Relaxed structures: I4/mmm Na4OI2(001) on Pbcm TlF(100)

5 cells of Na4OI2(001) on 4 of TlF(100), with [120] along [001]; the film is strained by +4.1% and −2.0% in the plane and −0.3% along its normal. The learned potential PET-MAD placed the film on the substrate, for up to three pairs of terminations. DFT then relaxed up to 6 Å on each side of the interface, with the rest of the substrate held and the rest of the film rigid, and the same atoms of each slab alone.

The interface (48 F, 30 I, 60 Na, 15 O and 48 Tl atoms), relaxed in r2SCAN+rVV10:
201
Lattice="10.0876 0 0 0 10.7111 0 0 0 53.76" pbc="T T F"
Tl 3.783 0.067 7.2
Tl 8.827 0.067 7.2
Tl 1.263 2.627 7.206
Tl 6.307 2.627 7.206
Tl 3.783 5.422 7.2
Tl 8.827 5.422 7.2
Tl 1.263 7.982 7.206
Tl 6.307 7.982 7.206
F 3.786 3.015 7.963
F 8.83 3.015 7.963
F 1.266 5.038 7.963
F 6.31 5.038 7.963
F 3.786 8.371 7.963
F 8.83 8.371 7.963
F 1.266 10.394 7.963
F 6.31 10.394 7.963
F 3.782 0.336 9.624
F 8.826 0.336 9.624
F 1.258 2.349 9.628
F 6.302 2.349 9.628
F 3.782 5.692 9.624
F 8.826 5.692 9.624
F 1.258 7.705 9.628
F 6.302 7.705 9.628
Tl 3.78 2.744 10.381
Tl 8.824 2.744 10.381
Tl 1.259 5.292 10.382
Tl 6.303 5.292 10.382
Tl 3.78 8.099 10.381
Tl 8.824 8.099 10.381
Tl 1.259 10.648 10.382
Tl 6.303 10.648 10.382
Tl 3.783 0.07 13.299
Tl 8.827 0.07 13.299
Tl 1.261 2.608 13.299
Tl 6.305 2.608 13.299
Tl 3.783 5.425 13.299
Tl 8.827 5.425 13.299
Tl 1.261 7.963 13.299
Tl 6.305 7.963 13.299
F 3.783 3.015 14.05
F 8.827 3.015 14.05
F 1.261 5.018 14.05
F 6.305 5.018 14.05
F 3.783 8.37 14.05
F 8.827 8.37 14.05
F 1.261 10.374 14.05
F 6.305 10.374 14.05
F 3.783 0.337 15.72
F 8.827 0.337 15.72
F 1.261 2.341 15.72
F 6.305 2.341 15.72
F 3.783 5.693 15.72
F 8.827 5.693 15.72
F 1.261 7.696 15.72
F 6.305 7.696 15.72
Tl 3.783 2.748 16.471
Tl 8.827 2.748 16.471
Tl 1.261 5.286 16.471
Tl 6.305 5.286 16.471
Tl 3.783 8.103 16.471
Tl 8.827 8.103 16.471
Tl 1.261 10.641 16.471
Tl 6.305 10.641 16.471
Tl 8.793 0.082 19.34
Tl 1.285 7.959 19.334
Tl 3.797 0.088 19.373
Tl 1.263 2.632 19.394
Tl 6.279 2.626 19.435
Tl 3.803 5.427 19.428
Tl 8.818 5.41 19.403
Tl 6.293 7.962 19.384
F 8.841 8.369 20.042
F 1.246 10.389 20.013
F 8.808 3.006 20.146
F 1.274 5.038 20.134
F 3.792 8.407 20.133
F 3.763 3.047 20.224
F 6.315 5.007 20.239
F 6.29 10.356 20.15
F 8.754 0.325 21.756
F 3.771 0.383 21.787
F 6.233 2.345 21.837
F 1.23 2.394 21.803
F 8.843 5.637 21.813
F 3.851 5.725 21.831
F 1.328 7.705 21.75
F 6.323 7.681 21.798
Tl 1.226 10.636 22.444
Tl 1.294 5.297 22.55
Tl 8.863 8.104 22.465
Tl 3.763 2.73 22.613
Tl 8.794 2.742 22.557
Tl 6.31 5.329 22.621
Tl 3.783 8.142 22.553
Tl 6.3 10.635 22.567
I 5.977 1.997 26.031
I 3.91 6.252 26.031
I 9.985 4.142 26.11
I 7.947 8.42 26.116
I 1.933 10.565 26.121
Na 2.938 3.071 26.244
Na 6.947 5.191 26.243
Na 4.942 9.489 26.246
Na 8.98 0.927 26.265
Na 0.901 7.345 26.266
Na 3.939 0.924 28.488
O 8.978 0.922 28.492
Na 0.91 1.997 28.497
O 2.931 3.063 28.484
Na 7.965 3.064 28.488
Na 4.942 4.133 28.488
Na 1.917 5.205 28.487
O 6.952 5.205 28.484
Na 8.973 6.274 28.495
O 0.906 7.349 28.492
Na 5.944 7.344 28.486
Na 2.925 8.418 28.495
O 4.941 9.489 28.484
Na 9.985 9.491 28.503
Na 6.959 10.56 28.491
Na 8.976 0.922 30.74
Na 2.924 3.064 30.74
Na 6.959 5.206 30.74
Na 0.906 7.348 30.74
Na 4.941 9.491 30.74
I 5.95 1.992 30.88
I 9.986 4.135 30.88
I 3.933 6.277 30.88
I 7.968 8.419 30.88
I 1.915 10.561 30.88
I 8.978 0.922 33.951
I 2.925 3.064 33.951
I 6.96 5.206 33.951
I 0.908 7.348 33.951
I 4.943 9.491 33.951
Na 5.95 1.993 34.091
Na 9.985 4.135 34.091
Na 3.933 6.277 34.091
Na 7.968 8.419 34.091
Na 1.915 10.562 34.091
Na 3.933 0.922 36.34
Na 0.906 1.992 36.34
O 5.95 1.993 36.34
Na 7.968 3.064 36.34
Na 4.941 4.135 36.34
O 9.985 4.135 36.34
Na 1.915 5.207 36.34
O 3.933 6.277 36.34
Na 8.976 6.277 36.34
Na 5.95 7.349 36.34
Na 2.924 8.419 36.34
O 7.968 8.419 36.34
Na 9.985 9.491 36.34
O 1.915 10.562 36.34
Na 6.959 10.561 36.34
Na 5.95 1.993 38.589
Na 9.985 4.135 38.589
Na 3.933 6.277 38.589
Na 7.968 8.419 38.589
Na 1.915 10.562 38.589
I 8.977 0.921 38.729
I 2.924 3.063 38.729
I 6.959 5.206 38.729
I 0.907 7.348 38.729
I 4.942 9.49 38.729
I 5.951 1.993 41.8
I 9.986 4.135 41.8
I 3.934 6.277 41.8
I 7.969 8.42 41.8
I 1.916 10.562 41.8
Na 8.977 0.922 41.94
Na 2.924 3.064 41.94
Na 6.959 5.206 41.94
Na 0.906 7.348 41.94
Na 4.942 9.491 41.94
Na 3.927 0.918 44.181
O 8.981 0.924 44.177
Na 0.913 1.997 44.181
O 2.928 3.066 44.177
Na 7.962 3.061 44.181
Na 4.948 4.139 44.181
Na 1.91 5.203 44.181
O 6.963 5.208 44.177
Na 8.983 6.281 44.181
Na 5.945 7.345 44.181
O 0.911 7.35 44.177
Na 2.93 8.423 44.181
O 4.946 9.492 44.177
Na 9.98 9.487 44.181
Na 6.965 10.566 44.181
Na 8.978 0.918 46.403
Na 2.926 3.06 46.403
Na 6.961 5.202 46.403
Na 0.908 7.345 46.403
Na 4.943 9.487 46.403
I 5.951 1.99 46.587
I 9.986 4.132 46.587
I 3.933 6.274 46.587
I 7.968 8.416 46.587
I 1.916 10.558 46.587

The strained slab of I4/mmm Na4OI2(001) alone (30 I, 60 Na and 15 O atoms), relaxed in r2SCAN+rVV10:
105
Lattice="10.0876 0 0 0 10.7111 0 0 0 33.6" pbc="T T F"
I 5.949 1.992 6.551
I 9.984 4.134 6.551
I 3.932 6.276 6.551
I 7.967 8.418 6.551
I 1.914 10.561 6.551
Na 8.976 0.922 6.736
Na 2.924 3.064 6.736
Na 6.959 5.207 6.736
Na 0.906 7.349 6.736
Na 4.941 9.491 6.736
Na 3.931 0.924 8.959
O 8.977 0.925 8.963
Na 0.908 1.996 8.962
O 2.924 3.068 8.963
Na 7.966 3.066 8.959
Na 4.943 4.138 8.962
Na 1.913 5.208 8.959
O 6.959 5.21 8.963
Na 8.978 6.28 8.962
O 0.907 7.352 8.963
Na 5.948 7.351 8.959
Na 2.926 8.423 8.962
O 4.942 9.494 8.963
Na 9.983 9.493 8.959
Na 6.961 10.565 8.962
Na 8.976 0.924 11.201
Na 2.924 3.066 11.201
Na 6.959 5.208 11.201
Na 0.906 7.351 11.201
Na 4.941 9.493 11.201
I 5.95 1.995 11.341
I 9.985 4.137 11.341
I 3.933 6.279 11.341
I 7.968 8.422 11.341
I 1.915 10.564 11.341
I 8.977 0.924 14.412
I 2.925 3.067 14.412
I 6.96 5.209 14.412
I 0.907 7.351 14.412
I 4.942 9.493 14.412
Na 5.95 1.995 14.552
Na 9.985 4.138 14.552
Na 3.932 6.28 14.552
Na 7.967 8.422 14.552
Na 1.915 10.564 14.552
Na 3.932 0.925 16.801
Na 0.906 1.995 16.801
O 5.95 1.995 16.801
Na 7.967 3.067 16.801
Na 4.941 4.137 16.801
O 9.985 4.137 16.801
Na 1.915 5.209 16.801
O 3.932 6.28 16.801
Na 8.976 6.279 16.801
Na 5.95 7.351 16.801
Na 2.923 8.422 16.801
O 7.967 8.422 16.801
Na 9.985 9.493 16.801
O 1.915 10.564 16.801
Na 6.958 10.564 16.801
Na 5.95 1.995 19.05
Na 9.985 4.137 19.05
Na 3.932 6.28 19.05
Na 7.967 8.422 19.05
Na 1.915 10.564 19.05
I 8.976 0.924 19.19
I 2.924 3.066 19.19
I 6.959 5.208 19.19
I 0.906 7.35 19.19
I 4.941 9.493 19.19
I 5.951 1.996 22.262
I 9.986 4.138 22.262
I 3.933 6.28 22.262
I 7.968 8.422 22.262
I 1.916 10.564 22.262
Na 8.976 0.924 22.401
Na 2.924 3.066 22.401
Na 6.959 5.209 22.401
Na 0.906 7.351 22.401
Na 4.941 9.493 22.401
Na 3.927 0.921 24.642
O 8.98 0.926 24.638
Na 0.912 1.999 24.642
O 2.928 3.068 24.638
Na 7.962 3.063 24.642
Na 4.947 4.141 24.642
Na 1.909 5.205 24.642
O 6.963 5.211 24.638
Na 8.982 6.284 24.642
Na 5.944 7.347 24.642
O 0.91 7.353 24.638
Na 2.93 8.426 24.642
O 4.945 9.495 24.638
Na 9.979 9.49 24.642
Na 6.965 10.568 24.642
Na 8.978 0.92 26.864
Na 2.925 3.063 26.864
Na 6.96 5.205 26.864
Na 0.908 7.347 26.864
Na 4.943 9.489 26.864
I 5.951 1.992 27.049
I 9.986 4.134 27.049
I 3.933 6.276 27.049
I 7.968 8.419 27.049
I 1.916 10.561 27.049
